Relaxed structures from a DFT study of the reaction 2 As (top layer) → As2(g) + a dimer vacancy (desorption of a group V dimer) at the two atoms of one dimer (bare As and bare As) on clean In0.5Ga0.5As(001)-c(4×4)β

They can include metastable forms and reference structures, such as a clean host or a free molecule. Learned potentials proposed many of the starting structures, and made any amorphous part.

A slab (As38Ga12H12In12), relaxed in r2SCAN+rVV10 with the first 28 atoms held:
74
Lattice="11.7303 0 0 0 11.7303 0 0 0 25" pbc="T T F"
H 0.644 0.644 6
H 6.509 0.644 6
H 2.289 2.289 6
H 8.154 2.289 6
H 5.221 5.221 6
H 11.087 5.221 6
H 0.644 6.509 6
H 6.509 6.509 6
H 2.289 8.154 6
H 8.154 8.154 6
H 5.221 11.087 6
H 11.087 11.087 6
As 1.466 1.466 6.994
As 7.331 1.466 6.994
As 4.399 4.399 6.994
As 10.264 4.399 6.994
As 1.466 7.331 6.994
As 7.331 7.331 6.994
As 4.399 10.264 6.994
As 10.264 10.264 6.994
Ga 2.933 0 8.46
In 8.798 0 8.46
Ga 0 2.933 8.46
In 5.865 2.933 8.46
Ga 2.933 5.865 8.46
Ga 8.798 5.865 8.46
In 0 8.798 8.46
In 5.865 8.798 8.46
As 1.587 4.322 9.826
As 4.228 1.534 9.914
As 10.409 1.492 9.932
As 7.393 4.477 9.914
As 4.325 7.243 9.929
As 10.15 7.364 9.916
As 1.484 10.411 9.921
As 7.423 10.242 10.04
Ga 5.814 5.798 11.274
In 0.076 5.873 11.312
Ga 0.106 0.104 11.429
In 5.852 0.118 11.389
Ga 2.946 2.991 11.443
In 8.929 3.012 11.444
In 2.955 8.894 11.44
Ga 8.971 8.926 11.389
As 7.341 7.377 12.403
As 1.498 1.565 12.91
As 10.531 4.332 12.946
As 4.458 4.366 12.894
As 10.436 10.337 12.906
As 4.304 10.491 12.925
As 7.337 1.596 12.967
As 1.428 7.422 12.96
In 8.818 5.948 13.95
In 5.934 8.831 13.977
Ga 2.914 0.138 14.386
Ga 5.753 2.792 14.391
Ga 0.259 9.019 14.394
In 9.018 0.274 14.495
Ga 0.112 2.95 14.483
In 2.768 5.756 14.487
As 7.329 4.587 15.598
As 10.174 7.457 15.589
As 4.612 7.418 15.702
As 7.363 10.151 15.693
As 4.378 1.399 15.932
As 1.653 10.397 15.929
As 10.421 1.781 16.127
As 1.281 4.358 16.143
As 9.213 3.73 17.049
As 11.054 5.577 17.039
As 3.626 9.323 17.028
As 5.465 11.156 17.019
As 6.486 6.462 17.072
As 8.31 8.289 17.079

A slab (As36Ga12H12In12), relaxed in r2SCAN+rVV10 with the first 28 atoms held:
72
Lattice="11.7303 0 0 0 11.7303 0 0 0 25" pbc="T T F"
H 0.644 0.644 6
H 6.509 0.644 6
H 2.289 2.289 6
H 8.154 2.289 6
H 5.221 5.221 6
H 11.087 5.221 6
H 0.644 6.509 6
H 6.509 6.509 6
H 2.289 8.154 6
H 8.154 8.154 6
H 5.221 11.087 6
H 11.087 11.087 6
As 1.466 1.466 6.994
As 7.331 1.466 6.994
As 4.399 4.399 6.994
As 10.264 4.399 6.994
As 1.466 7.331 6.994
As 7.331 7.331 6.994
As 4.399 10.264 6.994
As 10.264 10.264 6.994
Ga 2.933 0 8.46
In 8.798 0 8.46
Ga 0 2.933 8.46
In 5.865 2.933 8.46
Ga 2.933 5.865 8.46
Ga 8.798 5.865 8.46
In 0 8.798 8.46
In 5.865 8.798 8.46
As 1.566 4.333 9.827
As 4.246 1.518 9.898
As 10.384 1.531 9.948
As 7.391 4.513 9.93
As 4.34 7.244 9.919
As 10.135 7.348 9.929
As 1.507 10.381 9.909
As 7.447 10.196 10.015
In 5.879 0.073 11.338
Ga 5.81 5.829 11.31
Ga 0.033 0.012 11.357
Ga 3.01 3.047 11.383
In 0.04 5.85 11.357
In 3.018 8.908 11.446
Ga 8.944 8.883 11.429
In 8.903 3.054 11.496
As 7.258 7.436 12.538
As 1.527 1.496 12.663
As 7.335 1.553 12.88
As 4.527 4.37 12.88
As 1.458 7.419 12.879
As 10.354 10.306 12.899
As 4.436 10.426 12.955
As 10.477 4.408 13.121
Ga 2.975 0.228 14.165
Ga 0.195 2.689 14.295
In 8.496 6.022 14.296
Ga 0.015 8.749 14.288
Ga 5.95 2.851 14.382
In 2.909 5.883 14.412
In 6.081 8.915 14.355
In 8.767 0.124 14.535
As 1.442 10.44 15.614
As 11.065 5.192 15.652
As 4.25 1.594 15.752
As 10.515 1.539 15.946
As 1.485 4.178 15.899
As 7.248 4.368 15.913
As 10.26 7.444 15.862
As 4.489 7.385 16.044
As 3.533 9.516 16.04
As 7.334 10.301 16.185
As 9.441 3.595 16.756
As 5.189 11.315 16.852

A slab (As36Ga12H12In12), relaxed in r2SCAN+rVV10 with the first 28 atoms held:
72
Lattice="11.7303 0 0 0 11.7303 0 0 0 25" pbc="T T F"
H 0.644 0.644 6
H 6.509 0.644 6
H 2.289 2.289 6
H 8.154 2.289 6
H 5.221 5.221 6
H 11.087 5.221 6
H 0.644 6.509 6
H 6.509 6.509 6
H 2.289 8.154 6
H 8.154 8.154 6
H 5.221 11.087 6
H 11.087 11.087 6
As 1.466 1.466 6.994
As 7.331 1.466 6.994
As 4.399 4.399 6.994
As 10.264 4.399 6.994
As 1.466 7.331 6.994
As 7.331 7.331 6.994
As 4.399 10.264 6.994
As 10.264 10.264 6.994
Ga 2.933 0 8.46
In 8.798 0 8.46
Ga 0 2.933 8.46
In 5.865 2.933 8.46
Ga 2.933 5.865 8.46
Ga 8.798 5.865 8.46
In 0 8.798 8.46
In 5.865 8.798 8.46
As 1.587 4.329 9.8
As 4.249 1.504 9.925
As 10.376 1.516 9.917
As 7.384 4.502 9.911
As 4.353 7.248 9.934
As 10.113 7.379 9.905
As 1.522 10.389 9.939
As 7.41 10.22 10.042
Ga 5.83 5.814 11.314
In 0.067 5.891 11.258
Ga 0.02 0.042 11.357
In 5.831 0.053 11.435
Ga 3.011 3.053 11.387
In 8.934 3.067 11.446
Ga 8.928 8.908 11.426
In 3.012 8.881 11.489
As 7.344 7.354 12.548
As 1.44 1.6 12.674
As 7.334 1.599 12.88
As 4.46 4.446 12.898
As 10.484 4.449 12.944
As 1.419 7.418 12.871
As 10.404 10.271 12.889
As 4.394 10.417 13.118
Ga 2.703 0.206 14.192
In 8.921 6.123 14.227
Ga 5.876 2.908 14.294
Ga 0.212 3.004 14.272
In 8.76 0.038 14.405
In 5.985 8.51 14.413
Ga 0.125 8.795 14.392
In 2.828 5.973 14.522
As 4.245 1.589 15.708
As 1.397 10.5 15.724
As 5.142 11.117 15.706
As 10.487 1.562 15.828
As 7.266 4.48 15.798
As 10.312 7.537 15.947
As 9.428 3.632 16.023
As 1.435 4.237 15.99
As 7.322 10.228 16.068
As 4.363 7.423 16.163
As 11.153 5.372 16.84
As 3.429 9.604 16.784

A slab (As36Ga12H12In12), relaxed in r2SCAN+rVV10 with the first 28 atoms held:
72
Lattice="11.7303 0 0 0 11.7303 0 0 0 25" pbc="T T F"
H 0.644 0.644 6
H 6.509 0.644 6
H 2.289 2.289 6
H 8.154 2.289 6
H 5.221 5.221 6
H 11.087 5.221 6
H 0.644 6.509 6
H 6.509 6.509 6
H 2.289 8.154 6
H 8.154 8.154 6
H 5.221 11.087 6
H 11.087 11.087 6
As 1.466 1.466 6.994
As 7.331 1.466 6.994
As 4.399 4.399 6.994
As 10.264 4.399 6.994
As 1.466 7.331 6.994
As 7.331 7.331 6.994
As 4.399 10.264 6.994
As 10.264 10.264 6.994
Ga 2.933 0 8.46
In 8.798 0 8.46
Ga 0 2.933 8.46
In 5.865 2.933 8.46
Ga 2.933 5.865 8.46
Ga 8.798 5.865 8.46
In 0 8.798 8.46
In 5.865 8.798 8.46
As 1.587 4.325 9.807
As 4.237 1.523 9.905
As 10.384 1.515 9.933
As 7.385 4.508 9.928
As 4.347 7.246 9.936
As 10.114 7.374 9.913
As 1.509 10.388 9.93
As 7.438 10.198 10.026
In 5.861 0.072 11.341
Ga 5.823 5.825 11.332
In 0.062 5.88 11.262
Ga 0.034 0.036 11.375
Ga 2.994 3.038 11.403
In 8.943 3.071 11.463
In 3.027 8.916 11.467
Ga 8.911 8.87 11.451
As 7.294 7.375 12.617
As 1.48 1.554 12.734
As 7.332 1.582 12.856
As 4.486 4.402 12.909
As 1.443 7.416 12.86
As 10.373 10.283 12.907
As 10.496 4.45 12.964
As 4.439 10.439 12.982
Ga 2.971 0.257 14.184
In 8.891 6.103 14.244
Ga 5.873 2.816 14.337
Ga 0.23 2.999 14.291
Ga 0.027 8.706 14.333
In 6.074 8.889 14.374
In 8.685 0.033 14.457
In 2.807 5.888 14.474
As 1.449 10.446 15.604
As 4.251 1.599 15.798
As 10.472 1.565 15.807
As 7.267 4.438 15.793
As 1.437 4.233 16.035
As 4.45 7.399 16.046
As 10.282 7.527 15.969
As 9.428 3.62 16.08
As 3.523 9.533 16.091
As 7.339 10.28 16.208
As 11.15 5.377 16.865
As 5.204 11.318 16.875

A slab (As36Ga12H12In12), relaxed in r2SCAN+rVV10 with the first 28 atoms held:
72
Lattice="11.7303 0 0 0 11.7303 0 0 0 25" pbc="T T F"
H 0.644 0.644 6
H 6.509 0.644 6
H 2.289 2.289 6
H 8.154 2.289 6
H 5.221 5.221 6
H 11.087 5.221 6
H 0.644 6.509 6
H 6.509 6.509 6
H 2.289 8.154 6
H 8.154 8.154 6
H 5.221 11.087 6
H 11.087 11.087 6
As 1.466 1.466 6.994
As 7.331 1.466 6.994
As 4.399 4.399 6.994
As 10.264 4.399 6.994
As 1.466 7.331 6.994
As 7.331 7.331 6.994
As 4.399 10.264 6.994
As 10.264 10.264 6.994
Ga 2.933 0 8.46
In 8.798 0 8.46
Ga 0 2.933 8.46
In 5.865 2.933 8.46
Ga 2.933 5.865 8.46
Ga 8.798 5.865 8.46
In 0 8.798 8.46
In 5.865 8.798 8.46
As 1.585 4.33 9.811
As 4.25 1.51 9.921
As 10.382 1.518 9.927
As 7.386 4.506 9.922
As 4.357 7.236 9.924
As 10.117 7.373 9.915
As 1.502 10.396 9.921
As 7.422 10.216 10.039
Ga 5.842 5.83 11.328
In 0.062 5.884 11.283
In 5.828 0.044 11.411
Ga 0.034 0.05 11.371
Ga 3.019 3.053 11.394
In 2.995 8.879 11.432
Ga 8.931 8.905 11.434
In 8.941 3.071 11.455
As 7.326 7.395 12.582
As 1.49 1.576 12.704
As 7.335 1.586 12.876
As 4.473 4.448 12.911
As 1.435 7.42 12.867
As 10.412 10.271 12.905
As 10.482 4.441 12.98
As 4.369 10.371 13.017
Ga 2.763 0.107 14.18
In 8.902 6.152 14.241
Ga 5.945 2.949 14.301
Ga 0.253 2.992 14.282
In 8.799 0.084 14.419
In 5.878 8.618 14.37
Ga 0.155 8.799 14.4
In 2.858 6.002 14.535
As 4.28 1.592 15.675
As 7.295 4.497 15.833
As 1.421 10.504 15.752
As 10.526 1.576 15.857
As 5.207 11.19 15.944
As 9.475 3.66 15.986
As 1.459 4.261 15.995
As 10.335 7.548 15.952
As 7.352 10.244 16.076
As 4.411 7.432 16.189
As 11.171 5.385 16.835
As 3.436 9.589 16.836
